Relaxed crystal structures

Sc2Se3 (Fddd), relaxed in r2SCAN+rVV10:
{"group": "Fddd", "origin": 2, "cell": {"a": 10.819, "b": 7.678, "c": 22.964}, "sites": [["Sc", "16g", 0.125, 0.125, 0.042], ["Sc", "16g", 0.125, 0.125, 0.376], ["Se", "16f", 0.125, 0.3723, 0.125], ["Se", "32h", 0.1233, 0.3788, 0.457]]}

KSc5Hf2Se12 (C2/m), relaxed in r2SCAN+rVV10:
{"group": "C2/m", "cell": {"a": 6.597, "b": 11.5, "c": 14.286, "beta": 98.89}, "sites": [["K", "2d", 0, 0.5, 0.5], ["Sc", "2a", 0, 0, 0], ["Sc", "8j", 0.74, 0.3345, 0.2241], ["Hf", "4i", 0.742, 0, 0.2271], ["Se", "4i", 0.3695, 0, 0.1116], ["Se", "8j", 0.3681, 0.3374, 0.1112], ["Se", "4i", 0.1037, 0, 0.3311], ["Se", "8j", 0.1117, 0.3336, 0.3287]]}

CsSc5Hf2Se6S6 (C2/m), relaxed in r2SCAN+rVV10:
{"group": "C2/m", "cell": {"a": 6.461, "b": 11.29, "c": 14.864, "beta": 98.22}, "sites": [["Cs", "2d", 0, 0.5, 0.5], ["Sc", "2a", 0, 0, 0], ["Sc", "8j", 0.7312, 0.3339, 0.2021], ["Hf", "4i", 0.7312, 0, 0.2047], ["S", "4i", 0.3606, 0, 0.1038], ["S", "8j", 0.3667, 0.3414, 0.1028], ["Se", "4i", 0.0941, 0, 0.3078], ["Se", "8j", 0.1009, 0.3329, 0.3056]]}

CsSc13Hf2Se12S12 (P2/m), relaxed in r2SCAN+rVV10:
{"group": "P2/m", "cell": {"a": 6.518, "b": 11.259, "c": 14.804, "beta": 99.35}, "sites": [["Cs", "1g", 0.5, 0, 0.5], ["Sc", "1a", 0, 0, 0], ["Sc", "2i", 0, 0.3325, 0], ["Sc", "2m", 0.7179, 0, 0.2054], ["Sc", "4o", 0.7206, 0.3328, 0.2061], ["Hf", "2n", 0.2321, 0.5, 0.2163], ["Sc", "4o", 0.229, 0.1656, 0.2111], ["S", "2m", 0.3453, 0, 0.1067], ["S", "4o", 0.3455, 0.3374, 0.108], ["S", "2n", 0.8709, 0.5, 0.1002], ["S", "4o", 0.8655, 0.1678, 0.0982], ["Se", "2m", 0.0846, 0, 0.3092], ["Se", "4o", 0.0887, 0.3348, 0.311], ["Se", "2n", 0.6019, 0.5, 0.3096], ["Se", "4o", 0.6032, 0.1681, 0.3071]]}

CsSc17Hf5Se24S12 (P2/m), relaxed in r2SCAN+rVV10:
{"group": "P2/m", "cell": {"a": 6.503, "b": 11.35, "c": 20.923, "beta": 89.98}, "sites": [["Cs", "1c", 0, 0, 0.5], ["Hf", "1e", 0.5, 0.5, 0], ["Sc", "1a", 0, 0, 0], ["Sc", "2i", 0, 0.3313, 0], ["Sc", "2j", 0.5, 0.1635, 0], ["Se", "2m", 0.3354, 0, 0.0754], ["Se", "4o", 0.3347, 0.336, 0.0748], ["Se", "2n", 0.8315, 0.5, 0.0743], ["Se", "4o", 0.833, 0.166, 0.0748], ["Sc", "2m", 0.6669, 0, 0.1538], ["Sc", "2n", 0.1663, 0.5, 0.1566], ["S", "2m", 0.9903, 0, 0.2233], ["S", "4o", 0.0004, 0.3425, 0.2233], ["S", "2n", 0.4912, 0.5, 0.2235], ["S", "4o", 0.4995, 0.1582, 0.2226], ["Hf", "2m", 0.3288, 0, 0.2944], ["Hf", "2n", 0.8355, 0.5, 0.2986], ["Sc", "4o", 0.3327, 0.3354, 0.2945], ["Sc", "4o", 0.8288, 0.1671, 0.2934], ["Se", "2m", 0.6569, 0, 0.3663], ["Se", "2n", 0.1633, 0.5, 0.3683], ["Se", "4o", 0.6665, 0.3334, 0.3655], ["Se", "4o", 0.1658, 0.1665, 0.3642]]}

CsSc25Hf5Se32S16 (P2/m), relaxed in r2SCAN+rVV10:
{"group": "P2/m", "cell": {"a": 6.538, "b": 15.088, "c": 20.899, "beta": 90.33}, "sites": [["Cs", "1f", 0, 0.5, 0.5], ["Hf", "1a", 0, 0, 0], ["Sc", "2j", 0.5, 0.1253, 0], ["Sc", "2i", 0, 0.2524, 0], ["Sc", "2j", 0.5, 0.3726, 0], ["Sc", "1b", 0, 0.5, 0], ["Se", "2m", 0.3317, 0, 0.0748], ["Se", "4o", 0.835, 0.1229, 0.0745], ["Se", "4o", 0.3343, 0.2507, 0.0747], ["Se", "4o", 0.8344, 0.3748, 0.0749], ["Se", "2n", 0.335, 0.5, 0.0766], ["Sc", "2m", 0.6657, 0, 0.1576], ["Sc", "4o", 0.1663, 0.3693, 0.1568], ["S", "2m", 0.9858, 0, 0.2245], ["S", "4o", 0.5123, 0.1203, 0.2237], ["S", "4o", -0.0017, 0.2519, 0.2236], ["S", "4o", 0.4806, 0.3739, 0.2239], ["S", "2n", 0.0041, 0.5, 0.2195], ["Sc", "2m", 0.334, 0, 0.295], ["Hf", "4o", 0.8332, 0.1259, 0.2982], ["Sc", "4o", 0.3281, 0.2512, 0.2961], ["Sc", "4o", 0.8257, 0.3737, 0.2959], ["Sc", "2n", 0.3291, 0.5, 0.2982], ["Se", "2m", 0.6711, 0, 0.3687], ["Se", "4o", 0.1652, 0.1235, 0.3657], ["Se", "4o", 0.6657, 0.2477, 0.3666], ["Se", "4o", 0.159, 0.3732, 0.3668], ["Se", "2n", 0.6659, 0.5, 0.3649]]}

CsMgSc23Hf6Se32S16 (P2/m), relaxed in r2SCAN+rVV10:
{"group": "P2/m", "cell": {"a": 6.539, "b": 15.054, "c": 20.884, "beta": 90.51}, "sites": [["Cs", "1f", 0, 0.5, 0.5], ["Sc", "1a", 0, 0, 0], ["Sc", "2j", 0.5, 0.1231, 0], ["Sc", "2i", 0, 0.251, 0], ["Sc", "2j", 0.5, 0.374, 0], ["Mg", "1b", 0, 0.5, 0], ["Se", "2m", 0.336, 0, 0.0761], ["Se", "4o", 0.8333, 0.124, 0.0747], ["Se", "4o", 0.3356, 0.2511, 0.0748], ["Se", "4o", 0.8344, 0.374, 0.0752], ["Se", "2n", 0.338, 0.5, 0.0775], ["Sc", "2m", 0.6684, 0, 0.152], ["Sc", "4o", 0.1608, 0.369, 0.1508], ["S", "2m", 0.9883, 0, 0.2248], ["S", "4o", 0.5148, 0.1207, 0.2241], ["S", "4o", 1.001, 0.2516, 0.2235], ["S", "4o", 0.4802, 0.3769, 0.2243], ["S", "2n", 0.0087, 0.5, 0.2203], ["Sc", "2m", 0.3376, 0, 0.2945], ["Hf", "4o", 0.8371, 0.1249, 0.2974], ["Sc", "4o", 0.3336, 0.2481, 0.2938], ["Sc", "4o", 0.8257, 0.3717, 0.2929], ["Hf", "2n", 0.3316, 0.5, 0.2979], ["Se", "2m", 0.6755, 0, 0.369], ["Se", "4o", 0.1699, 0.1245, 0.3661], ["Se", "4o", 0.6697, 0.2489, 0.3661], ["Se", "4o", 0.1626, 0.3746, 0.3659], ["Se", "2n", 0.6661, 0.5, 0.3645]]}

CsSc17Hf8Se28S14 (C2/m), relaxed in r2SCAN+rVV10:
{"group": "C2/m", "cell": {"a": 6.507, "b": 26.368, "c": 20.773, "beta": 90.85}, "sites": [["Cs", "2c", 0, 0, 0.5], ["Sc", "2a", 0, 0, 0], ["Sc", "4g", 0, 0.1435, 0], ["Sc", "4g", 0, 0.2859, 0], ["Hf", "4g", 0, 0.4303, 0], ["Se", "4i", 0.3349, 0, 0.0739], ["Se", "8j", 0.3402, 0.1418, 0.0758], ["Se", "8j", 0.3367, 0.2861, 0.0755], ["Se", "8j", 0.3354, 0.4283, 0.0757], ["Sc", "8j", 0.6777, 0.1439, 0.1564], ["S", "4i", 0.0093, 0, 0.2258], ["S", "8j", 1.0007, 0.1437, 0.2256], ["S", "8j", 0.0112, 0.2893, 0.2257], ["S", "8j", 0.0055, 0.4255, 0.2236], ["Hf", "4i", 0.3334, 0, 0.2881], ["Hf", "8j", 0.3498, 0.1448, 0.2998], ["Sc", "8j", 0.3444, 0.2869, 0.2989], ["Sc", "8j", 0.3444, 0.4301, 0.2944], ["Se", "4i", 0.6646, 0, 0.3649], ["Se", "8j", 0.678, 0.1419, 0.371], ["Se", "8j", 0.6829, 0.2867, 0.3699], ["Se", "8j", 0.6875, 0.4298, 0.3662]]}

Sc2HfSe5 (C2/m), relaxed in r2SCAN+rVV10:
{"group": "C2/m", "cell": {"a": 12.992, "b": 3.785, "c": 9.503, "beta": 121.82}, "sites": [["Hf", "2a", 0, 0, 0], ["Sc", "4i", 0.4102, 0, 0.6065], ["Se", "4i", 0.6001, 0, 0.9128], ["Se", "4i", 0.8069, 0, 0.693], ["Se", "2c", 0, 0, 0.5]]}

CsSc17Hf5Se24S12 (P1), relaxed in r2SCAN+rVV10:
{"group": "P1", "cell": {"a": 9.998, "b": 10.009, "c": 14.502, "alpha": 78.64, "beta": 98.14, "gamma": 85.81}, "sites": [["Cs", "1a", 0.0013, -0.0043, 0.0028], ["Sc", "1a", 0.0652, 0.2589, 0.3398], ["Sc", "1a", 0.936, 0.7442, 0.6583], ["Hf", "1a", 0.4476, 0.9461, 0.1245], ["Hf", "1a", 0.5537, 0.0503, 0.8787], ["Sc", "1a", 0.513, 0.6958, 0.9508], ["Sc", "1a", 0.4879, 0.3018, 0.0497], ["Sc", "1a", 0.8709, 0.6155, 0.9055], ["Sc", "1a", 0.1299, 0.3824, 0.0962], ["Sc", "1a", 0.2107, 0.5368, 0.8469], ["Sc", "1a", 0.7911, 0.462, 0.1536], ["Sc", "1a", 0.5652, 0.4568, 0.7864], ["Sc", "1a", 0.4345, 0.5425, 0.214], ["Hf", "1a", 0.9206, 0.3554, 0.7479], ["Sc", "1a", 0.0798, 0.6421, 0.251], ["Sc", "1a", 0.2688, 0.2824, 0.6816], ["Sc", "1a", 0.7358, 0.7157, 0.3175], ["Hf", "1a", 0.616, 0.2108, 0.6279], ["Hf", "1a", 0.3828, 0.7864, 0.3712], ["Sc", "1a", 0.9761, 0.1206, 0.5829], ["Sc", "1a", 0.0258, 0.877, 0.4141], ["Sc", "1a", 0.3288, 0.0311, 0.5317], ["Sc", "1a", 0.6728, 0.9674, 0.4664], ["Se", "1a", 0.3564, 0.9231, 0.9458], ["Se", "1a", 0.6461, 0.0759, 0.0536], ["S", "1a", 0.6965, 0.8382, 0.8923], ["S", "1a", 0.3041, 0.1598, 0.1059], ["Se", "1a", 0.0484, 0.7595, 0.8336], ["Se", "1a", 0.9522, 0.2379, 0.1661], ["Se", "1a", 0.4035, 0.6738, 0.7819], ["Se", "1a", 0.5963, 0.3249, 0.2171], ["S", "1a", 0.77, 0.5814, 0.7379], ["S", "1a", 0.2321, 0.4149, 0.2606], ["Se", "1a", 0.1, 0.5101, 0.6725], ["Se", "1a", 0.8987, 0.4869, 0.3269], ["Se", "1a", 0.4568, 0.4323, 0.6172], ["Se", "1a", 0.5444, 0.5668, 0.3824], ["Se", "1a", 0.8117, 0.3516, 0.5738], ["Se", "1a", 0.1904, 0.6495, 0.4267], ["S", "1a", 0.1658, 0.251, 0.5176], ["S", "1a", 0.8359, 0.7477, 0.4833], ["Se", "1a", 0.5108, 0.1901, 0.4606], ["Se", "1a", 0.492, 0.8107, 0.5388], ["Se", "1a", 0.8696, 0.1149, 0.4035], ["Se", "1a", 0.1323, 0.8851, 0.5973], ["Se", "1a", 0.224, 0.0269, 0.3522], ["Se", "1a", 0.7778, 0.9735, 0.6478], ["S", "1a", 0.5636, 0.9331, 0.2951], ["S", "1a", 0.4394, 0.0665, 0.7049], ["Se", "1a", 0.9152, 0.8618, 0.2397], ["Se", "1a", 0.0841, 0.1378, 0.7619], ["S", "1a", 0.2832, 0.782, 0.1922], ["S", "1a", 0.722, 0.2194, 0.8071], ["Se", "1a", 0.6172, 0.7031, 0.136], ["Se", "1a", 0.3842, 0.2949, 0.8629], ["S", "1a", 0.9723, 0.6059, 0.0802], ["S", "1a", 0.0264, 0.3894, 0.9161], ["Se", "1a", 0.3231, 0.5388, 0.0273], ["Se", "1a", 0.6766, 0.4595, 0.9715]]}
